Relaxed structures: Cmcm Sr2Ta2O7(010) on P-4m2 AlInAs2(100) [zincblende (110)]

1 cell of Sr2Ta2O7(010) on 1 of AlInAs2(100), with [100] along [010]; the film is strained by +4.7% and +3.7% in the plane and −2.6% along its normal. The learned potential PET-MAD placed the film on the substrate, for up to three pairs of terminations. DFT then relaxed up to 6 Å on each side of the interface, with the rest of the substrate held and the rest of the film rigid, and the same atoms of each slab alone.

The interface (6 Al, 12 As, 6 In, 28 O, 8 Sr and 8 Ta atoms), relaxed in r2SCAN+rVV10:
68
Lattice="4.1398 0 0 0 5.8982 0 0 0 64" pbc="T T F"
As 2.068 4.077 7.449
In 4.138 5.458 8.104
Al 2.072 2.947 9.631
As 0.001 1.599 9.695
As 2.074 4.267 11.753
In 0.004 5.884 11.791
As 0 1.601 13.837
Al 2.07 2.949 13.837
In 0 0 15.906
As 2.07 4.297 15.906
As 0 1.601 17.976
Al 2.07 2.949 17.976
In 0 0 20.046
As 2.07 4.297 20.046
As 0 1.601 22.116
Al 2.07 2.949 22.116
In 0 0 24.186
As 2.07 4.297 24.186
As 0.001 1.612 26.23
Al 2.071 2.96 26.273
In 0.003 0.01 28.284
As 2.073 4.303 28.36
Al 2.07 2.762 30.31
As 0.004 1.483 30.409
O 2.056 3.527 32.036
Sr 0.049 5.119 32.512
O 2.121 0.678 32.825
Ta 2.189 2.305 33.564
O 4.104 2.571 33.828
O 2.032 4.251 35.025
O 2.026 1.37 35.354
Sr 0.031 2.612 36.414
Ta 2.121 5.575 36.362
O 4.083 5.605 36.533
O 2.033 1.201 37.832
O 2.028 4.154 37.837
O 4.1 2.675 39.101
Ta 2.03 2.675 39.294
Sr 4.1 5.625 39.265
O 2.028 1.188 40.494
O 2.032 4.16 40.496
O 4.1 5.624 41.821
Ta 2.03 5.623 42.087
O 2.031 1.098 43.337
O 2.029 4.249 43.335
Sr 4.1 2.673 43.405
Sr 2.03 5.622 45.494
O 4.101 1.3 45.566
O 4.099 4.046 45.561
Ta 4.1 2.675 46.813
O 2.03 2.677 47.08
O 4.099 1.214 48.407
O 4.102 4.137 48.407
Sr 2.031 2.676 49.634
Ta 4.1 5.625 49.607
O 2.03 5.624 49.801
O 4.102 1.201 51.066
O 4.098 4.154 51.071
O 2.03 2.675 52.335
Ta 0.085 2.648 52.523
Sr 2.144 5.568 52.532
O 4.124 4.238 53.63
O 4.104 1.293 53.825
O 2.069 5.479 55.105
Ta 0.093 5.305 55.431
Sr 2.127 2.169 56.031
O 0.047 3.777 56.403
O 0.019 0.838 56.587

The strained slab of Cmcm Sr2Ta2O7(010) alone (28 O, 8 Sr and 8 Ta atoms), relaxed in r2SCAN+rVV10:
44
Lattice="4.1398 0 0 0 5.8982 0 0 0 38.4" pbc="T T F"
O 2.074 3.774 7.064
O 2.105 0.827 7.251
Sr 0.042 5.12 7.584
Ta 2.147 2.353 8.23
O 4.129 2.517 8.557
O 2.038 4.181 9.834
O 2.041 1.243 10.013
Sr 0.059 2.575 11.127
Ta 2.14 5.554 11.123
O 4.098 5.579 11.285
O 2.04 1.172 12.582
O 2.035 4.125 12.587
O 4.108 2.646 13.851
Ta 2.038 2.646 14.044
Sr 4.108 5.596 14.015
O 2.036 1.159 15.245
O 2.04 4.131 15.246
O 4.108 5.595 16.571
Ta 2.038 5.594 16.837
O 2.038 1.069 18.087
O 2.037 4.22 18.086
Sr 4.107 2.644 18.155
Sr 2.038 5.593 20.244
O 4.109 1.271 20.316
O 4.107 4.018 20.311
Ta 4.108 2.646 21.564
O 2.038 2.648 21.83
O 4.106 1.185 23.157
O 4.109 4.108 23.157
Sr 2.038 2.647 24.384
Ta 4.108 5.596 24.357
O 2.038 5.595 24.551
O 4.11 1.172 25.816
O 4.105 4.125 25.821
O 2.038 2.646 27.085
Ta 0.092 2.619 27.273
Sr 2.152 5.539 27.282
O 4.131 4.209 28.38
O 4.112 1.264 28.576
O 2.076 5.45 29.856
Ta 0.101 5.276 30.181
Sr 2.135 2.14 30.782
O 0.055 3.748 31.153
O 0.026 0.809 31.337

The interface (6 Al, 12 As, 6 In, 28 O, 8 Sr and 8 Ta atoms), relaxed in r2SCAN+rVV10:
68
Lattice="4.1398 0 0 0 5.8982 0 0 0 64" pbc="T T F"
As 4.136 1.471 7.257
Al 2.066 2.555 8
In 0.002 0.035 9.489
As 2.07 4.321 9.667
As 0 1.577 11.654
Al 2.07 2.933 11.71
In 0 0 13.752
As 2.07 4.297 13.752
As 0 1.601 15.822
Al 2.07 2.949 15.822
In 0 0 17.892
As 2.07 4.297 17.892
As 0 1.601 19.962
Al 2.07 2.949 19.962
In 0 0 22.032
As 2.07 4.297 22.032
As 0 1.601 24.102
Al 2.07 2.949 24.102
As 2.071 4.314 26.144
In 0.001 0.02 26.195
Al 2.073 2.996 28.219
As 0.003 1.629 28.288
In 0 5.689 30.145
As 2.072 4.178 30.329
O 4.123 0.688 32.31
Sr 2.11 2.226 32.796
O 0.037 3.731 32.924
Ta 0.096 5.334 33.737
O 2.039 5.551 34.016
O 4.1 1.31 35.229
O 4.095 4.303 35.526
Ta 0.059 2.651 36.556
Sr 2.107 5.579 36.597
O 2.012 2.668 36.73
O 4.095 1.218 38.03
O 4.1 4.163 38.026
O 2.028 5.637 39.294
Sr 2.028 2.688 39.458
Ta 4.098 5.637 39.487
O 4.1 1.223 40.69
O 4.096 4.15 40.688
O 2.028 2.688 42.014
Ta 4.098 2.687 42.281
O 4.097 1.312 43.529
O 4.098 4.06 43.531
Sr 2.028 5.635 43.598
Sr 4.098 2.685 45.688
O 2.027 1.11 45.754
O 2.029 4.262 45.76
Ta 2.028 5.637 47.007
O 4.098 5.639 47.273
O 2.029 1.201 48.601
O 2.026 4.176 48.601
Ta 2.028 2.688 49.801
Sr 4.098 5.638 49.828
O 4.098 2.688 49.995
O 2.025 1.218 51.264
O 2.03 4.163 51.26
O 4.098 5.637 52.528
Sr 0.072 2.632 52.726
Ta 2.152 5.61 52.716
O 2.051 1.302 53.824
O 2.032 4.255 54.019
O 4.136 2.542 55.299
Ta 2.161 2.369 55.625
Sr 0.055 5.131 56.225
O 2.115 0.841 56.597
O 2.087 3.8 56.781
